Relaxed structures from a DFT study of SiH3SiH2 adsorbed on Si-terminated tetragonal MoSi2(112)

They can include metastable forms and reference structures, such as a clean host or a free molecule. Learned potentials proposed many of the starting structures, and made any amorphous part.

A slab (H5Mo24Si62), relaxed in rev-vdW-DF2 with the first 48 atoms held:
91
Lattice="12.8556 0 0 -3.222 9.6417 0 0 0 25" pbc="T T F"
Si 3.178 3.18 6
Si 9.606 3.18 6
Si -0.039 6.394 6
Si 6.389 6.394 6
Si 3.172 9.608 6
Si 9.6 9.608 6
Si 5.609 2.397 6.673
Si 12.036 2.397 6.673
Si 2.392 5.611 6.673
Si 8.82 5.611 6.673
Si -0.825 8.825 6.673
Si 5.603 8.825 6.673
Mo 1.581 1.583 7.321
Mo 8.009 1.583 7.321
Mo 4.793 4.797 7.321
Mo 11.22 4.797 7.321
Mo 1.576 8.011 7.321
Mo 8.004 8.011 7.321
Si 3.982 0.769 7.968
Si 10.41 0.769 7.968
Si 0.765 3.983 7.968
Si 7.193 3.983 7.968
Si 3.977 7.197 7.968
Si 10.404 7.197 7.968
Si 3.196 3.199 8.641
Si 9.624 3.199 8.641
Si -0.02 6.413 8.641
Si 6.407 6.413 8.641
Si 3.191 9.627 8.641
Si 9.619 9.627 8.641
Mo 5.597 2.385 9.289
Mo 12.024 2.385 9.289
Mo 2.38 5.599 9.289
Mo 8.808 5.599 9.289
Mo -0.836 8.813 9.289
Mo 5.591 8.813 9.289
Si 1.57 1.571 9.937
Si 7.997 1.571 9.937
Si 4.781 4.785 9.937
Si 11.209 4.785 9.937
Si 1.564 7.999 9.937
Si 7.992 7.999 9.937
Si 4 0.787 10.609
Si 10.428 0.787 10.609
Si 0.784 4.001 10.609
Si 7.212 4.001 10.609
Si 3.995 7.215 10.609
Si 10.423 7.215 10.609
Mo 3.191 3.19 11.266
Mo 9.626 3.187 11.256
Mo -0.027 6.404 11.261
Mo 6.397 6.41 11.259
Mo 3.184 9.62 11.26
Mo 9.61 9.618 11.263
Si 12.033 2.404 11.848
Si 2.394 5.616 11.846
Si 8.825 5.615 11.844
Si -0.828 8.831 11.848
Si 5.599 8.834 11.847
Si 5.614 2.399 11.866
Si 1.591 1.572 12.732
Si 4.811 4.779 12.742
Si 11.229 4.784 12.734
Si 1.585 7.997 12.726
Si 8.01 7.997 12.722
Si 8.005 1.585 12.756
Mo 7.235 4.014 13.141
Mo 4.017 0.801 13.163
Mo 10.446 0.804 13.169
Mo 0.811 4.02 13.168
Mo -2.411 7.235 13.174
Mo 4.016 7.239 13.17
Si 3.191 9.598 13.847
Si 3.24 3.141 13.864
Si 9.64 3.153 13.859
Si 0 6.363 13.858
Si 6.426 6.35 13.86
Si 9.637 9.575 13.861
Si -0.61 2.303 14.318
Si 2.596 5.522 14.316
Si 8.97 5.534 14.308
Si -0.606 8.736 14.319
Si 5.804 8.726 14.318
Si 5.814 2.3 14.464
H 4.871 5.466 16.655
Si 5.864 2.438 16.815
H 7.224 5.291 17.222
H 7.131 1.789 17.293
H 4.704 1.714 17.428
Si 5.872 4.697 17.461
H 5.535 4.85 18.909

A slab (H5Mo24Si62), relaxed in rev-vdW-DF2 with the first 48 atoms held:
91
Lattice="12.8556 0 0 -3.222 9.6417 0 0 0 25" pbc="T T F"
Si 3.178 3.18 6
Si 9.606 3.18 6
Si -0.039 6.394 6
Si 6.389 6.394 6
Si 3.172 9.608 6
Si 9.6 9.608 6
Si 5.609 2.397 6.673
Si 12.036 2.397 6.673
Si 2.392 5.611 6.673
Si 8.82 5.611 6.673
Si -0.825 8.825 6.673
Si 5.603 8.825 6.673
Mo 1.581 1.583 7.321
Mo 8.009 1.583 7.321
Mo 4.793 4.797 7.321
Mo 11.22 4.797 7.321
Mo 1.576 8.011 7.321
Mo 8.004 8.011 7.321
Si 3.982 0.769 7.968
Si 10.41 0.769 7.968
Si 0.765 3.983 7.968
Si 7.193 3.983 7.968
Si 3.977 7.197 7.968
Si 10.404 7.197 7.968
Si 3.196 3.199 8.641
Si 9.624 3.199 8.641
Si -0.02 6.413 8.641
Si 6.407 6.413 8.641
Si 3.191 9.627 8.641
Si 9.619 9.627 8.641
Mo 5.597 2.385 9.289
Mo 12.024 2.385 9.289
Mo 2.38 5.599 9.289
Mo 8.808 5.599 9.289
Mo -0.836 8.813 9.289
Mo 5.591 8.813 9.289
Si 1.57 1.571 9.937
Si 7.997 1.571 9.937
Si 4.781 4.785 9.937
Si 11.209 4.785 9.937
Si 1.564 7.999 9.937
Si 7.992 7.999 9.937
Si 4 0.787 10.609
Si 10.428 0.787 10.609
Si 0.784 4.001 10.609
Si 7.212 4.001 10.609
Si 3.995 7.215 10.609
Si 10.423 7.215 10.609
Mo 3.191 3.189 11.265
Mo 9.626 3.187 11.255
Mo -0.027 6.404 11.261
Mo 6.397 6.41 11.259
Mo 3.184 9.62 11.261
Mo 9.61 9.618 11.263
Si 12.032 2.405 11.848
Si 2.394 5.616 11.843
Si 8.825 5.615 11.845
Si -0.828 8.831 11.848
Si 5.599 8.834 11.847
Si 5.613 2.4 11.866
Si 1.591 1.57 12.729
Si 4.812 4.776 12.746
Si 11.228 4.784 12.734
Si 1.585 7.996 12.724
Si 8.011 7.996 12.721
Si 8.007 1.584 12.752
Mo 7.236 4.014 13.142
Mo 4.018 0.802 13.165
Mo 10.446 0.804 13.17
Mo 0.81 4.02 13.167
Mo -2.411 7.234 13.174
Mo 4.017 7.239 13.171
Si 3.191 9.59 13.848
Si 3.235 3.138 13.863
Si 9.642 3.152 13.858
Si 6.428 6.346 13.862
Si -0.001 6.36 13.859
Si 9.637 9.572 13.862
Si -0.6 2.296 14.317
Si 2.6 5.517 14.308
Si 8.975 5.528 14.312
Si -0.599 8.731 14.318
Si 5.813 8.721 14.316
Si 5.837 2.279 14.461
H 5.393 5.57 16.686
Si 5.873 2.431 16.809
H 7.31 2.47 17.241
H 3.351 4.347 17.169
H 5.212 1.251 17.456
Si 4.818 4.423 17.458
H 4.997 4.696 18.917

A slab (H5Mo24Si62), relaxed in rev-vdW-DF2 with the first 48 atoms held:
91
Lattice="12.8556 0 0 -3.222 9.6417 0 0 0 25" pbc="T T F"
Si 3.178 3.18 6
Si 9.606 3.18 6
Si -0.039 6.394 6
Si 6.389 6.394 6
Si 3.172 9.608 6
Si 9.6 9.608 6
Si 5.609 2.397 6.673
Si 12.036 2.397 6.673
Si 2.392 5.611 6.673
Si 8.82 5.611 6.673
Si -0.825 8.825 6.673
Si 5.603 8.825 6.673
Mo 1.581 1.583 7.321
Mo 8.009 1.583 7.321
Mo 4.793 4.797 7.321
Mo 11.22 4.797 7.321
Mo 1.576 8.011 7.321
Mo 8.004 8.011 7.321
Si 3.982 0.769 7.968
Si 10.41 0.769 7.968
Si 0.765 3.983 7.968
Si 7.193 3.983 7.968
Si 3.977 7.197 7.968
Si 10.404 7.197 7.968
Si 3.196 3.199 8.641
Si 9.624 3.199 8.641
Si -0.02 6.413 8.641
Si 6.407 6.413 8.641
Si 3.191 9.627 8.641
Si 9.619 9.627 8.641
Mo 5.597 2.385 9.289
Mo 12.024 2.385 9.289
Mo 2.38 5.599 9.289
Mo 8.808 5.599 9.289
Mo -0.836 8.813 9.289
Mo 5.591 8.813 9.289
Si 1.57 1.571 9.937
Si 7.997 1.571 9.937
Si 4.781 4.785 9.937
Si 11.209 4.785 9.937
Si 1.564 7.999 9.937
Si 7.992 7.999 9.937
Si 4 0.787 10.609
Si 10.428 0.787 10.609
Si 0.784 4.001 10.609
Si 7.212 4.001 10.609
Si 3.995 7.215 10.609
Si 10.423 7.215 10.609
Mo 3.19 3.192 11.261
Mo 9.615 3.19 11.263
Mo -0.026 6.403 11.264
Mo 6.409 6.401 11.255
Mo 3.18 9.623 11.259
Mo 9.613 9.618 11.261
Si 5.604 2.406 11.847
Si 12.033 2.404 11.848
Si 8.816 5.619 11.848
Si -0.822 8.83 11.844
Si 5.609 8.829 11.845
Si 2.397 5.614 11.866
Si 1.59 1.569 12.724
Si 8.016 1.568 12.721
Si 11.23 4.784 12.729
Si 1.596 7.99 12.744
Si 8.011 7.998 12.734
Si 4.79 4.798 12.753
Mo 4.019 7.228 13.142
Mo 4.023 0.811 13.171
Mo 10.45 0.806 13.174
Mo 0.802 4.016 13.166
Mo 7.23 4.018 13.17
Mo -2.407 7.234 13.167
Si 3.197 3.162 13.848
Si 9.643 3.144 13.862
Si 0.019 6.351 13.863
Si 6.425 6.366 13.857
Si 3.211 9.56 13.862
Si 9.638 9.574 13.859
Si -0.594 2.303 14.318
Si 5.82 2.291 14.317
Si 9.038 5.51 14.317
Si -0.615 8.73 14.308
Si 5.759 8.741 14.312
Si 2.621 5.493 14.462
H 2.146 8.771 16.709
Si 2.66 5.636 16.811
H 4.097 5.687 17.241
H 0.118 7.522 17.184
H 2.011 4.446 17.452
Si 1.584 7.614 17.474
H 1.761 7.879 18.934

A slab (H5Mo24Si62), relaxed in rev-vdW-DF2 with the first 48 atoms held:
91
Lattice="12.8556 0 0 -3.222 9.6417 0 0 0 25" pbc="T T F"
Si 3.178 3.18 6
Si 9.606 3.18 6
Si -0.039 6.394 6
Si 6.389 6.394 6
Si 3.172 9.608 6
Si 9.6 9.608 6
Si 5.609 2.397 6.673
Si 12.036 2.397 6.673
Si 2.392 5.611 6.673
Si 8.82 5.611 6.673
Si -0.825 8.825 6.673
Si 5.603 8.825 6.673
Mo 1.581 1.583 7.321
Mo 8.009 1.583 7.321
Mo 4.793 4.797 7.321
Mo 11.22 4.797 7.321
Mo 1.576 8.011 7.321
Mo 8.004 8.011 7.321
Si 3.982 0.769 7.968
Si 10.41 0.769 7.968
Si 0.765 3.983 7.968
Si 7.193 3.983 7.968
Si 3.977 7.197 7.968
Si 10.404 7.197 7.968
Si 3.196 3.199 8.641
Si 9.624 3.199 8.641
Si -0.02 6.413 8.641
Si 6.407 6.413 8.641
Si 3.191 9.627 8.641
Si 9.619 9.627 8.641
Mo 5.597 2.385 9.289
Mo 12.024 2.385 9.289
Mo 2.38 5.599 9.289
Mo 8.808 5.599 9.289
Mo -0.836 8.813 9.289
Mo 5.591 8.813 9.289
Si 1.57 1.571 9.937
Si 7.997 1.571 9.937
Si 4.781 4.785 9.937
Si 11.209 4.785 9.937
Si 1.564 7.999 9.937
Si 7.992 7.999 9.937
Si 4 0.787 10.609
Si 10.428 0.787 10.609
Si 0.784 4.001 10.609
Si 7.212 4.001 10.609
Si 3.995 7.215 10.609
Si 10.423 7.215 10.609
Mo 3.19 3.19 11.263
Mo 9.626 3.187 11.255
Mo -0.026 6.404 11.261
Mo 6.397 6.41 11.259
Mo 3.184 9.62 11.263
Mo 9.61 9.617 11.262
Si 12.034 2.404 11.848
Si 2.394 5.617 11.847
Si 8.825 5.615 11.846
Si -0.828 8.831 11.848
Si 5.598 8.835 11.844
Si 5.616 2.398 11.864
Si 1.589 1.572 12.732
Si 4.81 4.779 12.739
Si 11.229 4.787 12.73
Si 1.586 7.999 12.73
Si 8.011 7.996 12.723
Si 8.005 1.585 12.764
Mo 7.234 4.014 13.142
Mo 4.015 0.802 13.162
Mo 10.448 0.805 13.165
Mo 0.81 4.021 13.168
Mo -2.411 7.234 13.174
Mo 4.017 7.238 13.176
Si 3.233 3.144 13.858
Si 9.64 3.155 13.855
Si 6.427 6.35 13.863
Si -0.001 6.366 13.858
Si 3.19 9.608 13.854
Si 9.636 9.579 13.861
Si -0.623 2.31 14.32
Si 2.586 5.528 14.319
Si 8.97 5.531 14.312
Si -0.613 8.742 14.318
Si 5.808 8.729 14.311
Si 5.774 2.332 14.461
Si 5.825 2.461 16.811
H 9.013 2.506 16.799
H 8.113 0.294 17.223
H 5.598 3.888 17.215
H 4.76 1.611 17.438
Si 7.945 1.75 17.525
H 8.134 1.959 18.993

A slab (H5Mo24Si62), relaxed in rev-vdW-DF2 with the first 48 atoms held:
91
Lattice="12.8556 0 0 -3.222 9.6417 0 0 0 25" pbc="T T F"
Si 3.178 3.18 6
Si 9.606 3.18 6
Si -0.039 6.394 6
Si 6.389 6.394 6
Si 3.172 9.608 6
Si 9.6 9.608 6
Si 5.609 2.397 6.673
Si 12.036 2.397 6.673
Si 2.392 5.611 6.673
Si 8.82 5.611 6.673
Si -0.825 8.825 6.673
Si 5.603 8.825 6.673
Mo 1.581 1.583 7.321
Mo 8.009 1.583 7.321
Mo 4.793 4.797 7.321
Mo 11.22 4.797 7.321
Mo 1.576 8.011 7.321
Mo 8.004 8.011 7.321
Si 3.982 0.769 7.968
Si 10.41 0.769 7.968
Si 0.765 3.983 7.968
Si 7.193 3.983 7.968
Si 3.977 7.197 7.968
Si 10.404 7.197 7.968
Si 3.196 3.199 8.641
Si 9.624 3.199 8.641
Si -0.02 6.413 8.641
Si 6.407 6.413 8.641
Si 3.191 9.627 8.641
Si 9.619 9.627 8.641
Mo 5.597 2.385 9.289
Mo 12.024 2.385 9.289
Mo 2.38 5.599 9.289
Mo 8.808 5.599 9.289
Mo -0.836 8.813 9.289
Mo 5.591 8.813 9.289
Si 1.57 1.571 9.937
Si 7.997 1.571 9.937
Si 4.781 4.785 9.937
Si 11.209 4.785 9.937
Si 1.564 7.999 9.937
Si 7.992 7.999 9.937
Si 4 0.787 10.609
Si 10.428 0.787 10.609
Si 0.784 4.001 10.609
Si 7.212 4.001 10.609
Si 3.995 7.215 10.609
Si 10.423 7.215 10.609
Mo 3.194 3.197 11.284
Mo 9.616 3.186 11.265
Mo -0.029 6.402 11.262
Mo 6.389 6.405 11.288
Mo 3.187 9.602 11.269
Mo 9.607 9.613 11.262
Si 12.035 2.404 11.847
Si 2.375 5.633 11.819
Si 5.622 2.386 11.865
Si 8.821 5.608 11.861
Si -0.823 8.826 11.857
Si 5.592 8.847 11.854
Si 1.584 1.556 12.717
Si 8.034 1.568 12.746
Si 4.816 4.77 12.694
Si 11.231 4.78 12.731
Si 1.57 7.988 12.731
Si 8.048 7.996 12.682
Mo 4.03 0.798 13.172
Mo 10.475 0.824 13.17
Mo 0.801 4.018 13.165
Mo 7.238 4.017 13.175
Mo -2.406 7.239 13.174
Mo 4.005 7.24 13.246
Si 3.213 9.611 13.833
Si 3.216 3.081 13.873
Si 9.655 3.143 13.867
Si 6.429 6.306 13.884
Si 0.007 6.357 13.866
Si -3.198 9.578 13.865
Si -0.567 2.293 14.324
Si 2.672 5.347 14.283
Si 9.091 5.485 14.346
Si 6.052 8.637 14.3
Si 5.841 2.3 14.377
Si -0.604 8.726 14.353
Si 3.429 7.193 15.704
H 2.701 5.638 15.95
H 2.216 7.88 16.271
H 5.767 5.527 17.002
Si 5.002 6.747 17.406
H 5.949 7.898 17.524
H 4.338 6.521 18.724
